Relaxed structures: Im-3m Ta(110) on Ia-3 In2O3(110)

9 cells of Ta(110) on 1 of In2O3(110), with [1-1-5] along [1-1-1]; the film is strained by +2.7% and +2.7% in the plane and −2.9% along its normal. The learned potential PET-MAD placed the film on the substrate, for up to three pairs of terminations. DFT then relaxed up to 6 Å on each side of the interface, with the rest of the substrate held and the rest of the film rigid, and the same atoms of each slab alone.

The interface (In48O72Ta45), relaxed in r2SCAN+rVV10:
165
Lattice="8.7904 0 0 -2.9301 8.2877 0 0 0 44.8" pbc="T T F"
O 5.238 4.043 6.739
O 7.971 2.082 6.798
O 3.271 1.745 6.969
In 1.256 2.319 7.037
O 2.665 6.654 6.968
In -1.455 4.167 7.159
In 1.458 8.286 7.152
O 0.714 4.318 7.251
In 4.649 6.015 7.328
O -2.014 6.248 7.271
In 4.574 2.972 8.48
O 5.415 0.959 8.724
In 1.666 5.467 8.741
O 0.418 7.234 8.666
O 0.979 1.196 8.761
In 7.533 1.316 8.815
O 6.699 3.355 9.046
O 3.728 4.884 8.97
O 4.901 7.501 8.964
In -1.678 7.342 9.061
O 3.621 2.295 10.32
O 0.862 4.142 10.26
In 4.191 0.141 10.398
O 6.532 5.861 10.564
In 4.378 6.213 10.624
In 1.471 2.06 10.658
O 2.234 6.554 10.66
O 8.112 1.843 10.892
In -1.255 3.996 10.874
O -0.832 8.263 10.945
O 5.007 0.755 12.246
In 1.661 5.041 12.165
O 5.007 7.531 12.243
O 3.887 4.938 12.306
In 4.199 2.83 12.406
In -1.662 6.974 12.406
O 6.29 3.239 12.506
In 7.129 1.175 12.647
O 1.973 2.9 12.566
O -0.429 5.159 12.57
O 1.973 6.181 13.941
O -0.69 8.175 13.877
In 4.199 6.355 13.96
O -0.429 2.224 14.137
In 4.395 0 14.2
In -1.465 4.144 14.2
O 6.29 6.064 14.264
In 1.661 1.933 14.441
O 6.55 0.113 14.524
O 3.887 2.107 14.46
O 6.29 3.129 15.831
O 3.887 5.387 15.835
In -1.269 7.113 15.754
O -0.429 5.049 15.895
In 7.522 1.314 15.995
In 1.661 5.458 15.995
O 1.973 3.35 16.095
O 0.853 0.757 16.158
In 4.199 3.247 16.235
O 0.853 7.533 16.155
In 7.129 4.283 17.549
O -2.24 6.439 17.53
O 3.783 8.286 17.466
O 3.62 1.735 17.725
In 1.465 2.072 17.789
In 4.395 6.216 17.789
O -0.69 2.408 17.853
O 2.24 5.992 18.049
In 1.661 8.149 18.03
O 5.007 4.146 18.112
In 7.522 0.897 19.343
O 2.077 3.387 19.42
O -0.853 4.899 19.424
O 0.957 0.794 19.484
In 4.199 2.83 19.584
In -1.662 6.974 19.584
O 5.431 1.015 19.747
O 4.903 7.044 19.743
O 0.429 7.383 19.683
In 1.269 5.319 19.824
O 7.833 2.037 21.118
In 1.269 2.211 21.137
O 5.17 4.031 21.055
O 2.501 6.368 21.314
In 4.395 0 21.378
O 3.36 1.92 21.442
In -1.465 4.144 21.378
In 4.592 6.077 21.618
O -1.973 6.25 21.637
O 0.69 4.257 21.701
In 4.626 2.969 22.894
O 0.947 1.218 22.963
O 0.441 7.253 23.041
O 5.437 0.924 23.071
In 7.524 1.274 23.181
In 1.65 5.44 23.169
O 3.754 4.866 23.325
O 4.893 7.439 23.264
O 6.79 3.397 23.388
In -1.658 7.394 23.409
In 4.218 0.14 24.693
O 3.588 2.302 24.676
In 1.459 2.115 24.804
O 0.878 4.18 24.846
In 4.374 6.134 24.931
O 6.501 6.16 25.137
O 2.3 6.625 25.072
O 2.183 0.123 25.283
O 8.354 1.089 25.302
In -1.386 4.212 25.311
O 3.972 4.726 26.497
In 4.438 2.666 26.616
In 1.824 5.186 26.617
In -2.241 7.868 26.673
In 7.229 1.956 26.949
O 4.088 6.985 27.669
O 1.86 2.124 28.054
O 5.992 4.168 28.139
O 1.507 7.862 28.063
O -0.76 5.958 28.158
Ta 4.584 5.434 28.755
Ta 3.226 0.87 29.015
Ta 3.377 8.127 29.125
Ta 0.199 1.63 29.162
Ta 2.316 3.749 29.239
Ta 0.992 6.256 29.208
Ta 5.377 2.521 29.322
Ta -1.11 4.256 29.264
Ta -1.878 7.165 29.388
Ta 2.925 5.963 31.309
Ta 7.149 2.253 31.415
Ta 0.637 4.091 31.44
Ta 5.132 7.804 31.419
Ta 4.808 0.415 31.463
Ta 1.588 1.32 31.47
Ta 3.854 3.196 31.463
Ta 6.102 5.029 31.481
Ta -0.353 6.83 31.553
Ta 3.221 0.918 33.698
Ta -0.035 1.839 33.698
Ta 5.5 2.76 33.698
Ta 2.244 3.681 33.698
Ta -1.011 4.602 33.698
Ta 4.524 5.523 33.698
Ta 1.268 6.443 33.698
Ta -1.988 7.364 33.698
Ta 3.547 8.285 33.698
Ta 4.85 0.464 36.004
Ta 1.594 1.385 36.004
Ta 7.129 2.305 36.004
Ta 3.873 3.226 36.004
Ta 0.617 4.147 36.004
Ta 6.152 5.068 36.004
Ta 2.896 5.989 36.004
Ta -0.359 6.91 36.004
Ta 5.175 7.831 36.004
Ta 6.477 0.01 38.135
Ta 3.221 0.931 38.135
Ta -0.034 1.852 38.135
Ta 5.5 2.773 38.135
Ta 2.245 3.694 38.135
Ta -1.011 4.614 38.135
Ta 4.524 5.535 38.135
Ta 1.268 6.456 38.135
Ta -1.988 7.377 38.135

The strained slab of Im-3m Ta(110) alone (Ta45), relaxed in r2SCAN+rVV10:
45
Lattice="8.7904 0 0 -2.9301 8.2877 0 0 0 22.4" pbc="T T F"
Ta 3.292 0.687 6.794
Ta 0.037 1.607 6.794
Ta 5.571 2.527 6.794
Ta 2.315 3.449 6.795
Ta -0.94 4.37 6.794
Ta 4.595 5.291 6.795
Ta 1.338 6.213 6.794
Ta -1.916 7.133 6.794
Ta 3.618 8.054 6.794
Ta 4.92 0.226 8.938
Ta 1.664 1.147 8.938
Ta 7.199 2.068 8.938
Ta 3.943 2.989 8.938
Ta 0.688 3.909 8.938
Ta 6.222 4.83 8.938
Ta 2.967 5.751 8.938
Ta -0.289 6.672 8.938
Ta 5.246 7.593 8.938
Ta 3.292 0.687 11.2
Ta 0.036 1.608 11.2
Ta 5.571 2.528 11.2
Ta 2.315 3.449 11.2
Ta -0.94 4.37 11.2
Ta 4.594 5.291 11.2
Ta 1.338 6.212 11.2
Ta -1.917 7.133 11.2
Ta 3.617 8.053 11.2
Ta 4.92 0.232 13.506
Ta 1.665 1.153 13.506
Ta 7.199 2.074 13.506
Ta 3.944 2.995 13.506
Ta 0.688 3.916 13.506
Ta 6.223 4.836 13.506
Ta 2.967 5.757 13.506
Ta -0.289 6.678 13.506
Ta 5.246 7.599 13.506
Ta 3.292 0.7 15.636
Ta 0.036 1.62 15.636
Ta 5.571 2.541 15.636
Ta 2.316 3.462 15.636
Ta -0.94 4.383 15.636
Ta 4.594 5.304 15.636
Ta 1.339 6.225 15.636
Ta -1.917 7.146 15.636
Ta 3.618 8.066 15.636

The interface (In48O72Ta45), relaxed in r2SCAN+rVV10:
165
Lattice="8.7904 0 0 -2.9301 8.2877 0 0 0 44.8" pbc="T T F"
O 0.902 1.306 6.834
O 0.32 7.02 6.826
O 5.418 1.057 6.934
In 4.798 3.086 7.05
O 3.664 4.838 7.004
In 7.545 1.299 7.134
O 6.845 3.385 7.08
In 1.691 5.518 7.1
O 5 7.516 7.124
In -1.684 7.495 7.272
O 0.865 4.147 8.414
In 4.213 0.156 8.45
O 3.604 2.319 8.57
In 1.469 2.082 8.748
O 6.551 5.867 8.702
In 4.423 6.233 8.69
O 2.29 6.598 8.846
In -1.246 4.022 8.998
O 2.134 0.012 9.101
O -0.659 1.901 9.132
In 1.678 5.042 10.335
O 5.002 0.757 10.39
O 3.889 4.952 10.41
O 5.015 7.529 10.395
In 4.196 2.835 10.598
In -1.663 6.976 10.56
O 1.969 2.919 10.725
O 6.278 3.258 10.662
O -0.416 5.165 10.711
In 7.112 1.171 10.821
O -0.69 8.175 12.024
O 1.973 6.181 12.088
In 4.199 6.355 12.107
In 4.395 0 12.348
O -0.429 2.224 12.284
In -1.465 4.144 12.348
O 6.29 6.064 12.411
In 1.661 1.933 12.588
O 3.887 2.107 12.607
O 6.55 0.113 12.671
In -1.269 7.113 13.901
O 6.29 3.129 13.978
O -0.429 5.049 14.042
O 3.887 5.387 13.982
In 7.522 1.314 14.142
In 1.661 5.458 14.142
O 1.973 3.35 14.242
O 0.853 0.757 14.305
O 0.853 7.533 14.302
In 4.199 3.247 14.383
O 3.783 8.286 15.613
In 7.129 4.283 15.696
O -2.24 6.439 15.677
O 3.62 1.735 15.873
In 1.465 2.072 15.936
In 4.395 6.216 15.936
O -0.69 2.408 16
O 2.24 5.992 16.196
In 1.661 8.149 16.177
O 5.007 4.146 16.26
In 7.522 0.897 17.49
O 0.957 0.794 17.631
O 2.077 3.387 17.567
O -0.853 4.899 17.571
In 4.199 2.83 17.731
In -1.662 6.974 17.731
O 0.429 7.383 17.83
O 5.431 1.015 17.894
O 4.903 7.044 17.89
In 1.269 5.319 17.971
O 5.17 4.031 19.202
O 7.833 2.037 19.265
In 1.269 2.211 19.284
In 4.395 0 19.525
In -1.465 4.144 19.525
O 2.501 6.368 19.461
O 3.36 1.92 19.589
O 0.69 4.257 19.848
In 4.592 6.077 19.766
O -1.973 6.25 19.785
In 4.592 2.969 21.079
O 5.431 0.905 21.22
O 0.957 1.243 21.16
O 0.429 7.272 21.156
In 7.522 1.314 21.319
In 1.661 5.458 21.319
O 4.903 7.494 21.419
O 6.713 3.389 21.479
O 3.783 4.901 21.483
In -1.661 7.391 21.56
O 0.893 4.136 22.805
In 4.196 0.136 22.862
O 3.668 2.284 22.866
In 1.486 2.075 23.073
O 6.519 5.912 23.07
In 4.383 6.218 23.09
O 2.232 6.582 23.233
In -1.253 4.048 23.297
O 8.115 1.864 23.403
O 2.094 0.022 23.474
In 1.661 5.059 24.697
O 4.954 7.494 24.747
In 4.24 2.921 24.832
O 4.931 0.775 24.919
O 3.842 4.994 24.86
O -0.44 5.263 24.93
O 2.067 2.885 25.034
O 6.343 3.223 25.038
In -1.696 7.053 24.955
In 7.077 1.153 25.107
O 1.957 0.085 26.5
In 4.286 6.415 26.503
In -1.149 4.107 26.592
In 1.137 8.174 26.631
O 1.466 5.932 26.726
In 1.2 2.127 26.789
O 8.185 0.833 26.89
O 6.481 5.972 26.875
O 5.966 1.451 27.973
O 4.258 3.989 28.032
Ta 1.076 5.906 28.662
Ta 2.097 0.26 28.845
Ta 7.687 0.558 28.818
Ta -1.804 5.954 28.804
Ta 2.857 3.014 29.098
Ta 5.886 3.141 29.104
Ta -0.005 3.326 29.079
Ta 4.017 5.773 29.22
Ta 4.835 0.335 29.261
Ta 1.107 1.799 31.217
Ta 2.065 4.601 31.23
Ta 0.107 7.341 31.247
Ta 5.987 7.391 31.158
Ta 4.013 1.854 31.334
Ta 7.021 1.861 31.317
Ta -0.826 4.641 31.298
Ta 3.081 7.326 31.334
Ta 5.071 4.612 31.372
Ta 2.131 0.483 33.523
Ta 5.061 0.483 33.523
Ta 7.991 0.483 33.523
Ta 0.177 3.245 33.523
Ta 3.108 3.245 33.523
Ta 6.038 3.245 33.523
Ta -1.776 6.008 33.523
Ta 1.154 6.008 33.523
Ta 4.084 6.008 33.523
Ta 1.16 1.867 35.829
Ta 4.09 1.867 35.829
Ta 7.02 1.867 35.829
Ta -0.794 4.629 35.829
Ta 2.136 4.629 35.829
Ta 5.066 4.629 35.829
Ta 0.183 7.392 35.829
Ta 3.113 7.392 35.829
Ta 6.043 7.392 35.829
Ta 2.143 0.487 37.96
Ta 5.073 0.487 37.96
Ta 8.003 0.487 37.96
Ta 0.189 3.25 37.96
Ta 3.12 3.25 37.96
Ta 6.05 3.25 37.96
Ta -1.764 6.013 37.96
Ta 1.166 6.013 37.96
Ta 4.096 6.013 37.96
